Relaxed surfaces of MgMn3Te6 (P-31c)

Miller indices refer to the conventional cell with roughly a = 7.1 Å, c = 12.7 Å. A slab's termination, or an adsorbate's site, needn't be the most stable one. Unless it was free, the lattice is the bulk crystal's, which may come from another functional.

A (0001) slab (4 Mg, 12 Mn and 24 Te atoms, net moment 44 μB), relaxed in r2SCAN:
40
Lattice="7.0808 0 0 0 12.2644 0 0 0 26.9668" pbc="T T F"
Mn 3.565 10.25 7.561
Te 0.933 6.05 8.736
Te 4.739 8.211 8.689
Te 1.205 10.176 8.68
Te 4.647 0.038 8.759
Te 1.248 2.269 8.8
Te 4.812 3.906 8.808
Mg 3.437 6.038 10.18
Mn 0.03 8.139 10.182
Mg 0.085 0.089 10.29
Mn 3.476 2.074 10.295
Mn 7.042 4.093 10.353
Mn 3.552 10.223 10.467
Te 5.783 2.132 11.848
Te 5.957 6.196 11.768
Te 2.291 8.179 11.824
Te 5.971 10.124 11.806
Te 2.273 3.991 11.89
Te 2.45 0.018 11.953
Mn 3.522 2.053 13.509
Mn 0.019 8.185 13.458
Te 1.091 6.15 15.014
Te 1.25 2.047 15.142
Te 4.838 8.264 15.119
Te 1.268 10.124 15.077
Te 4.664 0.064 15.198
Te 4.65 3.992 15.161
Mn 7.069 4.091 16.499
Mn 3.579 10.225 16.613
Mg 3.456 6.221 16.677
Mn 0.064 8.206 16.671
Mn 3.51 2.007 16.785
Mg 0.103 12.171 16.787
Te 5.974 6.17 18.207
Te 2.293 8.402 18.166
Te 5.809 10.039 18.158
Te 2.607 12.182 18.23
Te 5.882 2.079 18.278
Te 2.336 4.044 18.286
Mn 7.056 4.118 19.406

A (0001) slab (2 Mg, 6 Mn and 12 Te atoms, net moment 22 μB), relaxed in r2SCAN with the first 10 atoms held:
20
Lattice="7.0808 0 0 -3.5404 6.1322 0 0 0 25.3468" pbc="T T F"
Mn 3.54 2.044 10.238
Mg 0 0 10.322
Mn 0 4.088 10.405
Te 2.443 0.043 11.863
Te 5.822 2.095 11.863
Te 2.356 3.995 11.863
Mn 3.54 2.044 13.483
Te 4.638 0.043 15.103
Te 1.258 2.095 15.103
Te 4.725 3.995 15.103
Mn 0 4.088 7.539
Te 4.697 0.023 8.641
Te 1.212 2.053 8.641
Te 4.712 4.056 8.641
Mn 0 4.088 16.542
Mn 3.54 2.044 16.673
Mg 0 0 16.798
Te -1.262 2.268 18.11
Te 2.208 3.905 18.11
Te -0.946 6.091 18.11

A (2-1-12) slab (8 Mg, 24 Mn and 48 Te atoms, net moment 88.1 μB), relaxed in r2SCAN with the first 38 atoms held:
80
Lattice="12.2644 0 0 0 14.4941 0 0 0 26.6767" pbc="T T F"
Te 8.227 2.289 11.449
Te 10.17 9.536 11.449
Te 3.995 2.253 11.513
Te 2.137 9.5 11.513
Te 0.043 2.21 11.59
Te 6.09 9.457 11.59
Mn 2.044 0.256 11.753
Mg 6.132 0.329 11.794
Mn 10.22 0.402 11.835
Mn 4.088 7.503 11.753
Mg 0 7.576 11.794
Mn 8.176 7.649 11.835
Te 6.175 5.694 11.998
Te 12.222 12.942 11.998
Te 2.095 5.616 12.139
Te 10.127 5.652 12.074
Te 4.038 12.863 12.139
Te 8.269 12.899 12.074
Mn 2.044 3.087 13.338
Mn 4.088 10.334 13.338
Te 2.095 0.559 14.538
Te 4.038 7.806 14.538
Te 10.127 0.523 14.602
Te 8.269 7.77 14.602
Te 6.175 0.48 14.679
Te 12.222 7.727 14.679
Mn 10.22 5.773 14.842
Mn 8.176 13.02 14.842
Mg 6.132 5.846 14.883
Mn 2.044 5.919 14.924
Mg 0 13.093 14.883
Mn 4.088 13.166 14.924
Te 0.043 3.965 15.087
Te 6.09 11.212 15.087
Te 3.995 3.922 15.163
Te 8.227 3.886 15.228
Te 10.17 11.133 15.228
Te 2.137 11.169 15.163
Te 2.198 3.45 7.611
Te 3.744 11.019 7.976
Te 8.46 10.985 8.146
Te 9.941 3.714 8.237
Te 6.187 3.612 8.294
Te 12.132 10.889 8.289
Te 0.081 7.32 8.746
Te 6.087 0.082 8.805
Mn 8.106 1.822 8.785
Mn 4.112 1.916 8.825
Mg 0.06 2.069 8.79
Mn 10.224 9.059 8.773
Mn 1.996 9.276 8.832
Mg 6.034 9.644 8.82
Te 3.934 7.349 8.917
Te 10.182 0.06 9.035
Te 8.129 7.346 9.046
Te 2.244 14.46 9.058
Mn 2.036 5.459 9.327
Mn 8.163 4.731 10.116
Mn 10.195 11.971 10.122
Mn 8.202 1.451 16.554
Mn 10.234 8.69 16.56
Mn 4.096 7.963 17.35
Te 10.268 6.076 17.631
Te 8.215 13.362 17.642
Te 3.888 13.456 17.619
Mn 4.137 4.146 17.845
Te 2.198 6.073 17.76
Mg 0.098 3.778 17.857
Mn 8.173 4.363 17.904
Te 6.051 6.102 17.931
Mg 6.073 11.353 17.887
Mn 2.02 11.505 17.852
Mn 10.29 11.6 17.891
Te 0.045 13.339 17.872
Te 6.264 2.533 18.388
Te 8.455 9.708 18.44
Te 12.21 9.81 18.383
Te 9.937 2.437 18.53
Te 2.389 2.403 18.7
Te 3.934 9.972 19.066

A (10-11) slab (8 Mg, 24 Mn and 48 Te atoms, net moment 88 μB), relaxed in r2SCAN:
80
Lattice="14.4941 0 0 -3.4592 13.7327 0 0 0 25.3555" pbc="T T F"
Te 5.133 0.32 7.237
Te 3.569 6.948 7.297
Te -1.68 11.495 7.955
Te 7.278 3.717 8.093
Te 5.322 10.673 8.13
Te 0.053 4.941 8.174
Mn 5.103 5.208 8.361
Mn 3.143 12.195 8.408
Te 10.889 5.244 8.518
Te 9.101 12.072 8.493
Mg 2.704 0.372 8.62
Mn 12.7 3.353 9.221
Mn 10.877 10.173 9.242
Te 3.409 3.374 9.355
Te 1.689 10.17 9.394
Te 0.11 1.456 9.588
Mg 5.944 1.665 9.621
Mn 8.364 5.623 9.617
Te -1.756 8.236 9.555
Mg 4.117 8.423 9.622
Mn 6.601 12.5 9.616
Te 10.889 1.437 9.987
Te 9.125 8.273 10.05
Mn 0.962 4.029 10.519
Mn -0.801 10.744 10.461
Te 5.921 6.393 10.694
Te 4.174 13.304 10.691
Mn 11.131 6.469 10.914
Mn 9.428 13.345 10.858
Te 2.014 6.526 11.079
Te 0.167 13.331 11.176
Te 13.051 4.643 11.722
Te 11.292 11.471 11.673
Mn 3.898 4.65 11.841
Mn 2.207 11.475 11.786
Te 9.144 4.721 12.042
Te 7.384 11.616 12.056
Te 5.694 2.643 12.443
Te 4.016 9.469 12.421
Mg 11.056 2.753 12.638
Mg 9.284 9.673 12.717
Te 1.831 2.957 12.934
Te 0.152 9.783 12.912
Te 12.956 0.81 13.299
Te 11.196 7.705 13.313
Mn 1.948 7.775 13.514
Mn 3.639 0.951 13.57
Te 7.289 7.783 13.633
Te 9.048 0.955 13.682
Te 2.219 12.827 14.179
Te 3.832 5.9 14.277
Mn 9.21 5.956 14.442
Mn 7.453 12.814 14.498
Te -0.075 6.032 14.661
Te -1.787 12.855 14.665
Mn 4.885 8.397 14.837
Mn 6.647 1.682 14.894
Te 11.216 4.153 15.306
Te 9.452 10.989 15.369
Mg 1.729 4.002 15.733
Mn 11.977 6.803 15.738
Mg -0.098 10.76 15.735
Mn 10.28 13.658 15.74
Te 7.602 4.19 15.801
Te 5.736 10.97 15.768
Te 4.158 2.256 15.961
Te 2.437 9.052 16.001
Mn 9.463 2.253 16.113
Mn 7.64 9.072 16.134
Mg 3.142 12.054 16.735
Te 9.451 7.182 16.837
Mn 2.703 0.231 16.948
Te 11.239 0.354 16.862
Mn 0.743 7.218 16.995
Te 0.524 1.753 17.226
Te 5.793 7.485 17.181
Te -1.432 8.709 17.263
Te 7.526 0.93 17.401
Te 2.277 5.477 18.058
Te 0.713 12.106 18.119

A (2-1-11) slab (8 Mg, 24 Mn and 48 Te atoms, net moment 90.1 μB), relaxed in r2SCAN with the first 30 atoms held:
80
Lattice="12.2644 0 0 6.1322 13.133 0 0 0 27.9013" pbc="T T F"
Mn 16.352 10.189 11.399
Mg 12.264 10.27 11.422
Mn 8.176 10.35 11.444
Te 6.175 8.489 12.063
Te 10.127 8.466 12.147
Te 14.359 8.446 12.218
Mn 10.22 0.181 12.274
Te 8.227 5.05 12.33
Te 3.995 5.03 12.401
Te 12.307 5.006 12.485
Mn 2.044 3.146 13.104
Mg 6.132 3.226 13.126
Mn 10.22 3.306 13.149
Te 12.222 1.446 13.767
Te 4.038 1.402 13.923
Te 8.269 1.422 13.852
Mn 14.308 6.271 13.979
Te 16.302 11.139 14.035
Te 8.269 11.119 14.106
Te 12.222 11.096 14.19
Mn 10.22 9.235 14.808
Mg 6.132 9.315 14.831
Mn 14.308 9.396 14.854
Te 12.307 7.535 15.472
Te 3.995 7.511 15.556
Te 8.227 7.491 15.627
Te 2.095 4.095 15.739
Mn 10.22 12.36 15.683
Te 10.127 4.076 15.81
Te 6.175 4.052 15.895
Te 8.511 12.911 7.24
Te 12.102 12.806 7.43
Te 9.917 0.062 7.46
Te 14.403 5.473 8.234
Mg 6.074 11.743 8.19
Mn 10.217 11.121 8.35
Mn 14.305 11.439 8.319
Te 12.387 9.474 8.54
Te 16.236 9.535 8.698
Te 9.938 5.857 8.766
Te 8.117 9.497 8.819
Te 6.205 5.757 8.898
Mn 4.063 0.912 9.058
Mn 14.333 7.776 9.515
Mg 12.223 4.42 9.716
Mn 8.17 4.098 9.75
Mn 4.06 4.333 9.79
Te 6.033 2.444 10.191
Te 2.161 2.396 10.347
Te 10.193 2.344 10.365
Mn 8.17 7.169 10.472
Te 6.135 12.117 10.941
Te 14.324 12.164 10.906
Te 10.176 12.184 11.022
Mn 8.177 2.223 16.509
Mn 4.087 2.407 16.609
Mg 12.229 2.33 16.666
Te 10.162 0.377 17.004
Te 6.049 0.545 17.141
Te 2.158 0.49 17.213
Te 10.292 10.13 17.448
Mn 8.255 5.406 17.492
Te 14.504 10.005 17.803
Te 6.078 10.11 17.782
Mg 12.473 7.842 18.247
Mn 4.199 8.13 18.17
Mn 8.247 8.495 18.174
Mn 16.398 11.639 18.966
Te 6.358 6.798 19.09
Te 8.177 3.138 19.184
Te 10.042 6.801 19.218
Te 3.717 3.572 19.288
Te 12.11 3.327 19.383
Te 14.726 6.612 19.44
Mn 10.232 1.458 19.687
Mn 1.849 1.611 19.666
Mg 6.456 0.941 19.848
Te 6.101 13.049 20.552
Te 14.773 12.695 20.869
Te 4.098 1.525 21.214
